Relaxed structures from a DFT study of the reaction O-H* + SiMe3(NC4H8) → O-SiMe3* + pyrrolidine (first ligand exchange) on hydroxylated α-Al2O3(0001), with 15.3 bridging OH per nm²

They can include metastable forms and reference structures, such as a clean host or a free molecule. Learned potentials proposed many of the starting structures, and made any amorphous part.

A molecule (C7H17NSi), relaxed in r2SCAN+rVV10:
26
C7H17NSi
Si -0.928 -0.426 0.766
C -0.474 -2.083 1.498
H 0.439 -2.017 2.093
H -1.273 -2.444 2.15
H -0.319 -2.841 0.727
C -1.299 0.816 2.11
H -0.418 1.009 2.726
H -1.64 1.769 1.702
H -2.091 0.443 2.765
C -2.453 -0.634 -0.308
H -3.305 -0.996 0.273
H -2.748 0.313 -0.768
H -2.278 -1.351 -1.114
C 2.348 0.169 -1.524
C 1.958 1.622 -1.167
C 0.517 1.513 -0.646
N 0.436 0.151 -0.133
C 1.116 -0.666 -1.13
H 2.59 0.048 -2.58
H 3.218 -0.146 -0.949
H 2.609 2.009 -0.383
H 2.029 2.298 -2.02
H 0.29 2.241 0.134
H -0.19 1.679 -1.478
H 0.485 -0.833 -2.021
H 1.379 -1.643 -0.722

A slab (Al49C7H38NO84Si), relaxed in r2SCAN+rVV10 with the first 35 atoms held:
180
Lattice="12.5758 0 0 -6.2879 10.891 0 0 0 25" pbc="T T F"
Al 0.001 0 6
Al 8.085 1.556 6
Al 3.594 3.112 6
Al -0.897 4.668 6
Al 7.187 6.224 6
Al 2.696 7.78 6
Al -1.796 9.335 6
O 11.002 0.59 6.137
O 1.299 1.069 6.137
O 3.871 1.453 6.137
O 6.511 2.146 6.137
O 9.383 2.625 6.137
O -0.621 3.009 6.137
O 2.019 3.702 6.137
O 4.892 4.181 6.137
O 7.464 4.565 6.137
O -2.472 5.258 6.137
O 0.401 5.737 6.137
O 2.972 6.121 6.137
O 5.612 6.814 6.137
O -4.091 7.293 6.137
O -1.519 7.677 6.137
O 1.121 8.369 6.137
O 3.994 8.848 6.137
O 6.565 9.233 6.137
O -3.37 9.925 6.137
O -0.498 10.404 6.137
O 2.074 10.789 6.137
Al 5.391 1.038 7.002
Al 0.899 2.594 7.002
Al 8.984 4.149 7.002
Al 4.492 5.705 7.002
Al 0.001 7.261 7.002
Al -4.491 8.817 7.002
Al 3.594 10.373 7.002
Al 2.695 0.519 7.28
Al 10.78 2.075 7.281
Al 6.289 3.631 7.281
Al 1.797 5.187 7.281
Al -2.694 6.742 7.281
Al 5.39 8.298 7.281
Al 0.899 9.854 7.28
O 4.275 0.066 8.28
O 6.789 0.559 8.278
O 9.598 0.932 8.279
O -0.216 1.621 8.28
O 2.298 2.115 8.278
O 5.107 2.489 8.279
O 7.868 3.177 8.28
O 10.382 3.671 8.278
O 0.615 4.044 8.279
O 3.376 4.732 8.281
O 5.89 5.226 8.278
O 8.699 5.601 8.279
O -1.115 6.289 8.279
O 1.398 6.783 8.277
O 4.208 7.156 8.279
O 6.971 7.845 8.28
O -3.092 8.339 8.278
O -0.283 8.713 8.278
O 2.479 9.4 8.28
O 4.992 9.894 8.277
O -4.775 10.268 8.278
Al -1.794 9.334 9.15
Al -6.287 10.889 9.149
Al 8.087 1.554 9.15
Al 3.595 3.111 9.151
Al -0.896 4.668 9.152
Al 7.187 6.222 9.151
Al 2.695 7.777 9.152
Al 5.388 1.039 9.61
Al 0.896 2.595 9.61
Al 8.982 4.151 9.611
Al 4.487 5.706 9.612
Al -0.002 7.261 9.611
Al -4.493 8.817 9.61
Al 3.59 10.371 9.611
O 8.361 0.12 10.465
O 11.186 0.476 10.466
O 1.114 0.964 10.463
O 3.87 1.678 10.463
O 6.695 2.033 10.469
O 9.197 2.519 10.464
O -0.621 3.231 10.464
O 2.199 3.587 10.474
O 4.706 4.076 10.465
O 7.463 4.788 10.464
O -2.289 5.144 10.469
O 0.211 5.63 10.46
O 2.966 6.342 10.461
O 5.798 6.7 10.466
O 8.3 7.188 10.467
O -1.52 7.901 10.464
O 1.304 8.259 10.468
O 3.806 8.743 10.465
O 6.564 9.455 10.463
O -3.187 9.814 10.467
O -0.684 10.301 10.465
Al 2.696 0.519 11.382
Al 10.781 2.073 11.381
Al 6.29 3.63 11.386
Al 1.789 5.182 11.397
Al -2.692 6.74 11.386
Al 5.391 8.296 11.386
Al 0.901 9.851 11.386
Al 12.555 0.017 11.719
Al 8.065 1.576 11.722
Al 3.572 3.136 11.723
Al -0.914 4.684 11.724
Al 7.165 6.244 11.722
Al 2.674 7.792 11.723
Al -1.819 9.357 11.719
O 6.944 0.442 12.614
H 4.824 0.602 12.646
O 9.607 1.099 12.569
O -0.415 1.546 12.615
O 2.453 1.998 12.617
H 0.336 2.166 12.625
O 5.113 2.656 12.569
O 7.664 3.097 12.629
O -2.049 3.553 12.606
H 8.418 3.711 12.649
O 0.615 4.235 12.598
O 3.175 4.659 12.623
O 6.044 5.11 12.613
H 3.921 5.282 12.639
O 8.707 5.77 12.572
O -1.319 6.212 12.624
O 1.534 6.671 12.592
H -0.556 6.815 12.625
O 4.221 7.32 12.555
O 6.766 7.766 12.628
O -2.942 8.225 12.611
H 7.52 8.38 12.648
O -0.279 8.889 12.571
O 2.276 9.316 12.632
O 5.142 9.78 12.61
H 3.032 9.928 12.649
O -4.767 10.437 12.567
O -2.218 10.879 12.628
H 7.351 0.154 13.434
H 2.876 1.687 13.422
H -1.653 3.269 13.433
H 6.452 4.82 13.432
H 1.838 6.361 13.45
H -2.546 7.949 13.441
H 5.535 9.483 13.435
H 9.772 1.369 13.472
H 5.281 2.924 13.472
H 0.743 4.581 13.496
H 8.864 6.05 13.473
H 4.38 7.544 13.472
H -0.136 9.188 13.469
H -4.604 10.703 13.471
H -0.198 2.482 14.763
H 2.345 3.608 14.783
H -0.486 7.501 14.781
H 2.607 7.958 14.812
H -1.124 4.739 14.96
H 3.461 6.468 15.262
N 0.912 4.982 15.528
C 2.796 7.256 15.63
C 1.923 3.914 15.747
C -0.439 4.405 15.748
C -0.224 2.893 15.776
C -0.263 7.616 15.845
H -0.045 8.669 16.048
H 1.628 1.798 16.235
H -1.006 2.375 16.334
Si 1.193 6.533 16.28
C 1.16 2.769 16.408
H 2.751 4.27 16.369
H -1.159 7.349 16.409
H 3.325 7.795 16.419
H -0.867 4.732 16.709
H 1.098 2.928 17.489
C 1.32 6.351 18.144
H 2.167 5.723 18.431
H 0.417 5.909 18.57
H 1.464 7.326 18.619

A slab (Al49C7H38NO84Si), relaxed in r2SCAN+rVV10 with the first 35 atoms held:
180
Lattice="12.5758 0 0 -6.2879 10.891 0 0 0 25" pbc="T T F"
Al 0.001 0 6
Al 8.085 1.556 6
Al 3.594 3.112 6
Al -0.897 4.668 6
Al 7.187 6.224 6
Al 2.696 7.78 6
Al -1.796 9.335 6
O 11.002 0.59 6.137
O 1.299 1.069 6.137
O 3.871 1.453 6.137
O 6.511 2.146 6.137
O 9.383 2.625 6.137
O -0.621 3.009 6.137
O 2.019 3.702 6.137
O 4.892 4.181 6.137
O 7.464 4.565 6.137
O -2.472 5.258 6.137
O 0.401 5.737 6.137
O 2.972 6.121 6.137
O 5.612 6.814 6.137
O -4.091 7.293 6.137
O -1.519 7.677 6.137
O 1.121 8.369 6.137
O 3.994 8.848 6.137
O 6.565 9.233 6.137
O -3.37 9.925 6.137
O -0.498 10.404 6.137
O 2.074 10.789 6.137
Al 5.391 1.038 7.002
Al 0.899 2.594 7.002
Al 8.984 4.149 7.002
Al 4.492 5.705 7.002
Al 0.001 7.261 7.002
Al -4.491 8.817 7.002
Al 3.594 10.373 7.002
Al 2.695 0.519 7.28
Al 10.78 2.075 7.281
Al 6.289 3.631 7.28
Al 1.797 5.187 7.281
Al -2.694 6.742 7.281
Al 5.39 8.298 7.28
Al 0.899 9.854 7.28
O 4.275 0.065 8.279
O 6.789 0.559 8.277
O 9.598 0.932 8.278
O -0.216 1.621 8.28
O 2.297 2.115 8.278
O 5.107 2.489 8.278
O 7.868 3.178 8.28
O 10.382 3.671 8.279
O 0.615 4.044 8.279
O 3.377 4.733 8.28
O 5.89 5.227 8.278
O 8.699 5.601 8.279
O -1.115 6.289 8.281
O 1.398 6.783 8.278
O 4.208 7.156 8.279
O 6.97 7.845 8.281
O -3.092 8.339 8.278
O -0.283 8.712 8.278
O 2.478 9.4 8.281
O 4.992 9.894 8.277
O -4.775 10.268 8.279
Al 8.086 1.555 9.149
Al 3.595 3.111 9.149
Al -1.793 9.334 9.149
Al -6.287 10.889 9.15
Al -0.897 4.667 9.155
Al 7.187 6.222 9.151
Al 2.695 7.776 9.153
Al 5.388 1.039 9.609
Al 0.897 2.595 9.61
Al 8.981 4.152 9.61
Al 4.487 5.707 9.611
Al -0.002 7.26 9.613
Al -4.494 8.817 9.611
Al 3.59 10.372 9.611
O 8.36 0.121 10.464
O 11.185 0.477 10.466
O 1.112 0.965 10.465
O 3.87 1.677 10.46
O 6.695 2.034 10.467
O 9.194 2.52 10.462
O -0.621 3.231 10.464
O 2.202 3.588 10.472
O 4.707 4.076 10.464
O 7.462 4.789 10.464
O -2.288 5.143 10.47
O 0.212 5.629 10.466
O 2.968 6.343 10.463
O 5.798 6.702 10.466
O 8.299 7.188 10.466
O -1.52 7.9 10.465
O 1.302 8.257 10.471
O 3.806 8.744 10.466
O 6.564 9.457 10.464
O -3.187 9.814 10.466
O -0.685 10.301 10.463
Al 2.697 0.519 11.382
Al 10.776 2.074 11.376
Al 6.291 3.63 11.384
Al 1.791 5.181 11.398
Al -2.693 6.739 11.387
Al 5.391 8.299 11.386
Al 0.899 9.852 11.387
Al 12.555 0.023 11.721
Al 8.062 1.576 11.72
Al 3.575 3.133 11.718
Al -0.913 4.685 11.731
Al 7.165 6.245 11.722
Al 2.675 7.797 11.725
Al -1.822 9.355 11.716
O 6.942 0.443 12.616
H 4.823 0.602 12.644
O 9.604 1.099 12.567
O -0.421 1.552 12.618
O 2.455 1.999 12.609
H 0.32 2.183 12.612
O 5.116 2.654 12.565
O 7.662 3.098 12.627
O -2.05 3.55 12.604
H 8.416 3.712 12.65
O 0.62 4.227 12.596
O 3.183 4.658 12.624
O 6.039 5.112 12.61
H 3.937 5.272 12.621
O 8.704 5.767 12.57
O -1.326 6.209 12.629
O 1.544 6.669 12.599
H -0.569 6.818 12.648
O 4.221 7.324 12.559
O 6.765 7.767 12.628
O -2.942 8.223 12.612
H 7.52 8.38 12.65
O -0.284 8.894 12.577
O 2.274 9.32 12.63
O 5.144 9.783 12.612
H 3.029 9.932 12.649
O -4.768 10.44 12.569
O -2.218 10.878 12.626
H 7.357 0.151 13.431
H 2.862 1.697 13.424
H -1.641 3.245 13.418
H 6.437 4.826 13.436
H 1.89 6.358 13.439
H -2.531 7.939 13.433
H 5.541 9.487 13.435
H 9.766 1.374 13.469
H 5.294 2.908 13.47
H 0.767 4.499 13.516
H 8.871 6.037 13.473
H 4.387 7.549 13.473
H -0.165 9.229 13.466
H -4.597 10.697 13.474
H 0.336 7.583 14.613
H 0.842 2.023 14.663
H 3.44 6.022 14.842
H 2.657 3.594 14.893
H -1.005 4.177 15.021
N 0.976 4.661 15.614
H 3.34 7.616 15.616
C 1.089 2.285 15.694
C 1.947 3.545 15.723
C 0.251 7.493 15.697
C 3.193 6.543 15.771
C -0.38 4.151 15.923
H -0.786 7.243 15.934
H 0.476 8.464 16.148
H 1.586 1.432 16.162
H -1.035 2.079 16.227
Si 1.433 6.191 16.313
C -0.176 2.722 16.428
H 3.913 6.215 16.525
H 2.514 3.59 16.666
H -0.89 4.773 16.667
H -0.003 2.731 17.508
C 1.369 6.125 18.187
H 2.018 5.339 18.582
H 0.356 5.938 18.553
H 1.702 7.072 18.62

A slab (Al49C7H38NO84Si), relaxed in r2SCAN+rVV10 with the first 35 atoms held:
180
Lattice="12.5758 0 0 -6.2879 10.891 0 0 0 25" pbc="T T F"
Al 0.001 0 6
Al 8.085 1.556 6
Al 3.594 3.112 6
Al -0.897 4.668 6
Al 7.187 6.224 6
Al 2.696 7.78 6
Al -1.796 9.335 6
O 11.002 0.59 6.137
O 1.299 1.069 6.137
O 3.871 1.453 6.137
O 6.511 2.146 6.137
O 9.383 2.625 6.137
O -0.621 3.009 6.137
O 2.019 3.702 6.137
O 4.892 4.181 6.137
O 7.464 4.565 6.137
O -2.472 5.258 6.137
O 0.401 5.737 6.137
O 2.972 6.121 6.137
O 5.612 6.814 6.137
O -4.091 7.293 6.137
O -1.519 7.677 6.137
O 1.121 8.369 6.137
O 3.994 8.848 6.137
O 6.565 9.233 6.137
O -3.37 9.925 6.137
O -0.498 10.404 6.137
O 2.074 10.789 6.137
Al 5.391 1.038 7.002
Al 0.899 2.594 7.002
Al 8.984 4.149 7.002
Al 4.492 5.705 7.002
Al 0.001 7.261 7.002
Al -4.491 8.817 7.002
Al 3.594 10.373 7.002
Al 2.695 0.519 7.28
Al 10.78 2.075 7.281
Al 6.289 3.631 7.28
Al 1.797 5.187 7.282
Al -2.694 6.742 7.28
Al 5.39 8.298 7.281
Al 0.899 9.854 7.28
O 4.275 0.066 8.278
O 6.789 0.56 8.277
O 9.598 0.933 8.279
O -0.217 1.622 8.281
O 2.297 2.115 8.278
O 5.107 2.489 8.277
O 7.869 3.177 8.28
O 10.383 3.671 8.279
O 0.614 4.044 8.279
O 3.376 4.733 8.281
O 5.89 5.227 8.277
O 8.7 5.6 8.278
O -1.114 6.289 8.281
O 1.399 6.783 8.279
O 4.207 7.156 8.281
O 6.97 7.844 8.281
O -3.092 8.338 8.277
O -0.283 8.712 8.277
O 2.479 9.4 8.282
O 4.992 9.894 8.279
O -4.775 10.268 8.278
Al 3.594 3.111 9.149
Al -1.794 9.335 9.146
Al 8.087 1.554 9.15
Al -0.896 4.667 9.151
Al 7.187 6.221 9.15
Al 2.695 7.778 9.156
Al -6.287 10.89 9.151
Al 5.389 1.04 9.608
Al 0.896 2.595 9.612
Al 8.981 4.15 9.611
Al 4.486 5.707 9.613
Al -0.001 7.26 9.612
Al -4.495 8.817 9.61
Al 3.591 10.371 9.612
O 8.36 0.122 10.463
O 11.185 0.477 10.469
O 1.11 0.963 10.464
O 3.87 1.676 10.459
O 6.695 2.034 10.469
O 9.198 2.52 10.466
O -0.621 3.232 10.468
O 2.199 3.589 10.471
O 4.707 4.075 10.463
O 7.464 4.788 10.463
O -2.289 5.145 10.468
O 0.213 5.631 10.467
O 2.966 6.343 10.469
O 5.796 6.7 10.468
O 8.299 7.188 10.465
O -1.521 7.901 10.463
O 1.301 8.258 10.47
O 3.806 8.741 10.468
O 6.563 9.455 10.464
O -3.188 9.814 10.463
O -0.685 10.302 10.46
Al 2.694 0.517 11.379
Al 10.781 2.073 11.388
Al 6.291 3.629 11.386
Al 1.794 5.187 11.405
Al -2.693 6.742 11.386
Al 5.389 8.295 11.388
Al 0.899 9.853 11.383
Al 12.554 0.019 11.723
Al 8.064 1.576 11.721
Al 3.575 3.131 11.715
Al -0.921 4.686 11.721
Al 7.167 6.245 11.721
Al 2.669 7.789 11.732
Al -1.822 9.357 11.711
O 6.942 0.443 12.614
H 4.82 0.604 12.644
O 9.604 1.099 12.568
O -0.423 1.54 12.631
O 2.452 1.993 12.601
O 5.113 2.656 12.57
O 7.665 3.097 12.628
O -2.044 3.554 12.614
H 8.419 3.71 12.65
O 0.613 4.221 12.592
O 3.171 4.647 12.618
O 6.048 5.108 12.61
H 3.903 5.286 12.628
O 8.709 5.769 12.568
O -1.316 6.213 12.625
O 1.542 6.669 12.616
H -0.553 6.818 12.626
O 4.218 7.316 12.567
O 6.765 7.764 12.629
O -2.946 8.226 12.604
H 7.517 8.38 12.649
O -0.286 8.897 12.573
O 2.28 9.324 12.619
O 5.141 9.777 12.611
H 3.036 9.936 12.637
O -4.768 10.435 12.567
O -2.219 10.878 12.624
H 0.329 2.155 12.663
H 7.348 0.161 13.437
H 2.856 1.688 13.417
H -1.634 3.265 13.433
H 6.456 4.82 13.431
H -2.559 7.952 13.438
H 5.538 9.487 13.436
H 9.772 1.363 13.472
H 5.268 2.936 13.472
H 0.758 4.57 13.473
H 8.87 6.032 13.474
H 1.81 6.451 13.523
H 4.383 7.551 13.48
H -0.184 9.245 13.46
H -4.603 10.702 13.471
H 2.08 3.3 14.586
H 1.309 8.733 14.624
H 4.618 5.31 14.68
H -0.691 7.53 14.751
H -0.097 5.364 15.404
C 2.12 3.292 15.676
N 1.822 6.209 15.741
C -0.17 7.54 15.708
H 3.181 7.835 15.74
C 1.076 8.449 15.651
C 4.572 5.176 15.762
H 2.75 2.453 15.988
H 5.198 4.318 16.028
C 0.377 6.134 16.019
H 1.115 3.098 16.061
H 5.014 6.054 16.239
C 2.211 7.562 16.163
H 0.968 9.356 16.248
Si 2.819 4.889 16.329
H -0.877 7.858 16.475
H 0.179 5.883 17.074
H 2.289 7.64 17.262
C 2.8 4.835 18.207
H 3.404 3.997 18.564
H 1.792 4.699 18.604
H 3.214 5.744 18.65

A slab (Al49C7H38NO84Si), relaxed in r2SCAN+rVV10 with the first 35 atoms held:
180
Lattice="12.5758 0 0 -6.2879 10.891 0 0 0 25" pbc="T T F"
Al 0.001 0 6
Al 8.085 1.556 6
Al 3.594 3.112 6
Al -0.897 4.668 6
Al 7.187 6.224 6
Al 2.696 7.78 6
Al -1.796 9.335 6
O 11.002 0.59 6.137
O 1.299 1.069 6.137
O 3.871 1.453 6.137
O 6.511 2.146 6.137
O 9.383 2.625 6.137
O -0.621 3.009 6.137
O 2.019 3.702 6.137
O 4.892 4.181 6.137
O 7.464 4.565 6.137
O -2.472 5.258 6.137
O 0.401 5.737 6.137
O 2.972 6.121 6.137
O 5.612 6.814 6.137
O -4.091 7.293 6.137
O -1.519 7.677 6.137
O 1.121 8.369 6.137
O 3.994 8.848 6.137
O 6.565 9.233 6.137
O -3.37 9.925 6.137
O -0.498 10.404 6.137
O 2.074 10.788 6.137
Al 5.39 1.038 7.002
Al 0.899 2.594 7.002
Al 8.984 4.149 7.002
Al 4.492 5.705 7.002
Al 0.001 7.261 7.002
Al -4.49 8.817 7.002
Al 3.594 10.373 7.002
Al 2.696 0.519 7.281
Al 10.78 2.075 7.281
Al 6.289 3.631 7.281
Al 1.797 5.187 7.281
Al -2.694 6.743 7.281
Al 5.39 8.298 7.281
Al 0.899 9.854 7.281
O 4.275 0.066 8.281
O 6.789 0.559 8.279
O 9.598 0.933 8.279
O -0.216 1.621 8.281
O 2.298 2.115 8.278
O 5.107 2.489 8.279
O 7.868 3.177 8.282
O 10.382 3.671 8.279
O 0.615 4.044 8.278
O 3.377 4.732 8.281
O 5.891 5.227 8.278
O 8.699 5.6 8.279
O -1.116 6.289 8.28
O 1.399 6.783 8.278
O 4.208 7.156 8.279
O 6.97 7.845 8.281
O -3.092 8.339 8.278
O -0.283 8.713 8.278
O 2.479 9.401 8.281
O 4.992 9.894 8.278
O -4.775 10.268 8.279
Al -1.795 9.334 9.15
Al -6.287 10.89 9.149
Al 8.086 1.554 9.151
Al 3.594 3.11 9.151
Al -0.897 4.668 9.152
Al 7.187 6.222 9.15
Al 2.696 7.778 9.152
Al 5.388 1.039 9.611
Al 0.896 2.595 9.61
Al 8.981 4.15 9.612
Al 4.487 5.706 9.612
Al -0.002 7.261 9.612
Al -4.494 8.817 9.611
Al 3.59 10.372 9.612
O 8.36 0.121 10.465
O 11.185 0.477 10.467
O 1.113 0.964 10.464
O 3.869 1.677 10.463
O 6.695 2.033 10.47
O 9.196 2.521 10.467
O -0.621 3.232 10.466
O 2.2 3.587 10.471
O 4.707 4.075 10.465
O 7.462 4.788 10.465
O -2.289 5.143 10.47
O 0.211 5.629 10.459
O 2.969 6.343 10.463
O 5.797 6.701 10.467
O 8.299 7.188 10.465
O -1.522 7.901 10.462
O 1.305 8.259 10.467
O 3.807 8.743 10.466
O 6.563 9.456 10.463
O -3.188 9.813 10.467
O -0.685 10.3 10.466
Al 2.696 0.518 11.383
Al 10.779 2.075 11.383
Al 6.29 3.629 11.388
Al 1.792 5.182 11.393
Al -2.693 6.74 11.385
Al 5.391 8.297 11.386
Al 0.899 9.851 11.387
Al 12.554 0.019 11.719
Al 8.063 1.575 11.724
Al 3.572 3.133 11.72
Al -0.912 4.688 11.726
Al 7.164 6.244 11.721
Al 2.675 7.791 11.725
Al -1.82 9.356 11.72
O 6.941 0.442 12.613
H 4.822 0.6 12.648
O 9.607 1.101 12.57
O -0.416 1.548 12.617
O 2.449 1.999 12.613
H 0.336 2.165 12.618
O 5.112 2.655 12.57
O 7.662 3.097 12.63
O -2.041 3.555 12.616
O 0.62 4.235 12.595
O 3.177 4.656 12.62
O 6.039 5.113 12.611
H 3.926 5.276 12.625
O 8.705 5.768 12.571
O -1.322 6.216 12.624
O 1.532 6.67 12.585
H -0.564 6.826 12.64
O 4.22 7.324 12.563
O 6.766 7.768 12.626
O -2.945 8.224 12.61
H 7.521 8.381 12.646
O -0.281 8.885 12.571
O 2.275 9.317 12.628
O 5.143 9.781 12.612
O -4.769 10.437 12.568
O -2.22 10.878 12.627
H 8.414 3.713 12.653
H 3.031 9.929 12.652
H 7.333 0.154 13.44
H 2.856 1.696 13.428
H -1.626 3.259 13.43
H 6.431 4.833 13.441
H -2.54 7.936 13.431
H 5.544 9.487 13.433
H 9.767 1.373 13.473
H 5.279 2.921 13.474
H 0.777 4.577 13.487
H 8.866 6.041 13.473
H 1.776 6.362 13.463
H 4.385 7.561 13.475
H -0.135 9.152 13.479
H -4.604 10.699 13.472
H 0.28 2.426 14.749
H 1.444 8.279 14.683
H -0.985 4.958 14.836
H 3.77 5.974 14.843
H 2.388 3.576 14.856
N 1.03 5.069 15.518
H -0.016 7.953 15.638
C 1.704 3.753 15.691
C 1.076 8.02 15.679
C 0.572 2.732 15.756
C -0.423 4.896 15.776
C 3.634 6.298 15.878
H 4.138 7.259 16.015
H 0.855 1.834 16.31
H -1.544 3.077 16.271
Si 1.817 6.421 16.299
C -0.556 3.519 16.421
H -0.81 5.69 16.424
H 1.333 8.838 16.357
H 4.143 5.57 16.515
H 2.288 3.721 16.624
H -0.379 3.592 17.499
C 1.597 6.33 18.16
H 0.547 6.426 18.45
H 1.969 5.385 18.564
H 2.145 7.136 18.655

A slab (Al49C3H29O84Si), relaxed in r2SCAN+rVV10 with the first 35 atoms held:
166
Lattice="12.5758 0 0 -6.2879 10.891 0 0 0 25" pbc="T T F"
Al 0.001 0 6
Al 8.085 1.556 6
Al 3.594 3.112 6
Al -0.897 4.668 6
Al 7.187 6.224 6
Al 2.696 7.78 6
Al -1.796 9.335 6
O 11.002 0.59 6.137
O 1.299 1.069 6.137
O 3.871 1.453 6.137
O 6.511 2.146 6.137
O 9.383 2.625 6.137
O -0.621 3.009 6.137
O 2.019 3.702 6.137
O 4.892 4.181 6.137
O 7.464 4.565 6.137
O -2.472 5.258 6.137
O 0.401 5.737 6.137
O 2.972 6.121 6.137
O 5.612 6.814 6.137
O -4.091 7.293 6.137
O -1.519 7.677 6.137
O 1.121 8.369 6.137
O 3.994 8.848 6.137
O 6.565 9.233 6.137
O -3.37 9.925 6.137
O -0.498 10.404 6.137
O 2.074 10.789 6.137
Al 5.391 1.038 7.002
Al 0.899 2.594 7.002
Al 8.984 4.149 7.002
Al 4.492 5.705 7.002
Al 0.001 7.261 7.002
Al -4.491 8.817 7.002
Al 3.594 10.373 7.002
Al 2.695 0.519 7.279
Al 10.78 2.075 7.28
Al 6.289 3.631 7.28
Al 1.798 5.188 7.283
Al -2.694 6.742 7.28
Al 5.39 8.298 7.282
Al 0.9 9.854 7.28
O 4.276 0.065 8.276
O 6.79 0.56 8.276
O 9.598 0.933 8.278
O -0.215 1.622 8.278
O 2.298 2.115 8.276
O 5.107 2.488 8.278
O 7.869 3.177 8.28
O 10.381 3.672 8.276
O 0.617 4.047 8.28
O 3.376 4.736 8.285
O 5.89 5.225 8.273
O 8.7 5.601 8.278
O -1.111 6.287 8.283
O 1.401 6.784 8.285
O 4.202 7.153 8.289
O 6.971 7.845 8.277
O -3.091 8.338 8.275
O -0.28 8.711 8.279
O 2.475 9.401 8.282
O 4.992 9.894 8.277
O -4.774 10.269 8.277
Al 0.002 0.001 9.149
Al 8.087 1.555 9.15
Al 3.595 3.11 9.148
Al -0.896 4.664 9.149
Al 7.185 6.221 9.147
Al -1.793 9.334 9.144
Al 2.692 7.783 9.166
Al 5.391 1.038 9.608
Al 0.899 2.596 9.611
Al 8.982 4.15 9.609
Al 4.483 5.706 9.617
Al 0.001 7.259 9.615
Al -4.493 8.818 9.606
Al 3.591 10.372 9.611
O 8.362 0.12 10.464
O 11.186 0.479 10.465
O 1.113 0.966 10.465
O 3.872 1.672 10.461
O 6.698 2.032 10.466
O 9.198 2.521 10.464
O -0.627 3.235 10.45
O 2.212 3.584 10.463
O 4.712 4.075 10.463
O 7.465 4.787 10.462
O -2.285 5.147 10.466
O 0.226 5.643 10.488
O 2.95 6.338 10.499
O 5.804 6.699 10.452
O 8.299 7.188 10.46
O -1.524 7.898 10.456
O 1.305 8.246 10.49
O 3.8 8.742 10.46
O 6.565 9.459 10.456
O -3.187 9.815 10.461
O -0.682 10.3 10.456
Al 2.695 0.516 11.383
Al 10.783 2.077 11.381
Al 6.295 3.629 11.383
Al 1.808 5.169 11.42
Al -2.699 6.742 11.38
Al 5.394 8.301 11.367
Al 0.904 9.852 11.384
Al 12.553 0.02 11.722
Al 8.065 1.575 11.722
Al 3.583 3.119 11.714
Al -0.918 4.694 11.717
Al 7.163 6.246 11.717
Al -1.82 9.357 11.706
Al 2.675 7.781 11.758
O 0.629 4.205 12.52
O 4.259 7.317 12.502
O -0.279 8.88 12.542
O 6.943 0.439 12.61
H 4.825 0.597 12.645
O 9.608 1.106 12.567
O -0.419 1.547 12.622
O 2.453 1.997 12.613
H 0.339 2.154 12.63
O 5.123 2.648 12.563
O 7.667 3.098 12.627
O -2.036 3.561 12.611
H 8.421 3.71 12.647
O 3.185 4.631 12.623
O 6.046 5.11 12.614
H 3.926 5.259 12.643
O 8.706 5.769 12.564
O -1.32 6.217 12.627
H -0.598 6.867 12.612
O 6.769 7.77 12.618
O -2.945 8.227 12.598
H 7.525 8.381 12.641
O 2.281 9.32 12.636
O 5.138 9.781 12.6
O -4.768 10.436 12.563
O -2.216 10.873 12.623
H 3.042 9.926 12.651
O 1.628 6.683 12.819
H 7.34 0.153 13.436
H 2.857 1.7 13.431
H -1.637 3.266 13.432
H 0.825 4.33 13.446
H 6.462 4.815 13.428
H 4.484 7.435 13.422
H -2.568 7.955 13.438
H -0.158 9.159 13.449
H 5.515 9.477 13.429
H 9.772 1.368 13.472
H 5.284 2.913 13.468
H 8.869 6.033 13.469
H -4.603 10.687 13.471
Si 1.653 6.679 14.468
H -0.568 7.761 14.943
H 1.807 4.205 15.003
H 4.095 6.375 15.019
H 3.638 8.105 15.03
H 0.769 8.942 15.084
H 0.117 4.779 15.151
C 1.169 5.048 15.285
C 3.306 7.09 15.265
C 0.467 7.905 15.259
H 3.165 7.05 16.349
H 0.499 7.75 16.341
H 1.309 5.199 16.359
